Relaxed crystal structures

MgZnMnO4 (P4122), relaxed in r2SCAN+U:
{"group": "P4_122", "cell": {"a": 5.879, "c": 8.239}, "sites": [["Mg", "4a", 0, 0.2523, 0], ["Mn", "4b", 0.5, 0.2503, 0], ["Zn", "4c", 0.2482, 0.2482, 0.375], ["O", "8d", 0.968, 0.2674, 0.249], ["O", "8d", 0.5174, 0.265, 0.2315]]}

ZnNiMnO4 (P4122), relaxed in r2SCAN+U:
{"group": "P4_122", "cell": {"a": 5.874, "c": 8.223}, "sites": [["Ni", "4a", 0, 0.252, 0], ["Mn", "4b", 0.5, 0.2501, 0], ["Zn", "4c", 0.2475, 0.2475, 0.375], ["O", "8d", 0.9681, 0.2674, 0.2486], ["O", "8d", 0.5167, 0.2658, 0.2319]]}

LiMnFeO4 (P4122), relaxed in r2SCAN+U:
{"group": "P4_122", "cell": {"a": 5.857, "c": 8.222}, "sites": [["Fe", "4a", 0, 0.2556, 0], ["Mn", "4b", 0.5, 0.2562, 0], ["Li", "4c", 0.2492, 0.2492, 0.375], ["O", "8d", 0.9648, 0.2639, 0.2451], ["O", "8d", 0.5171, 0.2632, 0.2316]]}

LiCoMnO4 (P4122), relaxed in r2SCANh:
{"group": "P4_122", "cell": {"a": 5.646, "c": 8.015}, "sites": [["Co", "4a", 0, 0.2508, 0], ["Mn", "4b", 0.5, 0.2466, 0], ["Li", "4c", 0.2462, 0.2462, 0.375], ["O", "8d", 0.9719, 0.2514, 0.2367], ["O", "8d", 0.5236, 0.252, 0.2358]]}

NiMnO3 (R-3), relaxed in r2SCANh:
{"group": "R-3", "cell": {"a": 4.875, "c": 13.551}, "sites": [["Ni", "6c", 0, 0, 0.3553], ["Mn", "6c", 0, 0, 0.1564], ["O", "18f", 0.3152, 0.0189, 0.2445]]}

MgNiMn2O6 (R-3), relaxed in r2SCAN+U:
{"group": "R-3", "cell": {"a": 4.927, "c": 27.309}, "sites": [["Mg", "6c", 0, 0, 0.1799], ["Ni", "6c", 0, 0, 0.322], ["Mn", "6c", 0, 0, 0.0784], ["Mn", "6c", 0, 0, 0.421], ["O", "18f", 0.6851, 0.975, 0.1222], ["O", "18f", 0.3152, 0.0183, 0.3776]]}

LiMnCrO4 (P4122), relaxed in r2SCANh:
{"group": "P4_122", "cell": {"a": 5.77, "c": 8.126}, "sites": [["Cr", "4a", 0, 0.2541, 0], ["Mn", "4b", 0.5, 0.2529, 0], ["Li", "4c", 0.2484, 0.2484, 0.375], ["O", "8d", 0.9672, 0.2604, 0.2426], ["O", "8d", 0.52, 0.2592, 0.2332]]}

NiMnO3 (C2/m), relaxed in r2SCAN+U:
{"group": "C2/m", "cell": {"a": 5.081, "b": 8.525, "c": 5.116, "beta": 111.07}, "sites": [["Mn", "4g", 0, 0.1699, 0], ["Ni", "2b", 0, 0.5, 0], ["Ni", "2c", 0, 0, 0.5], ["O", "4i", 0.2082, 0, 0.2211], ["O", "8j", 0.2618, 0.3307, 0.2111]]}
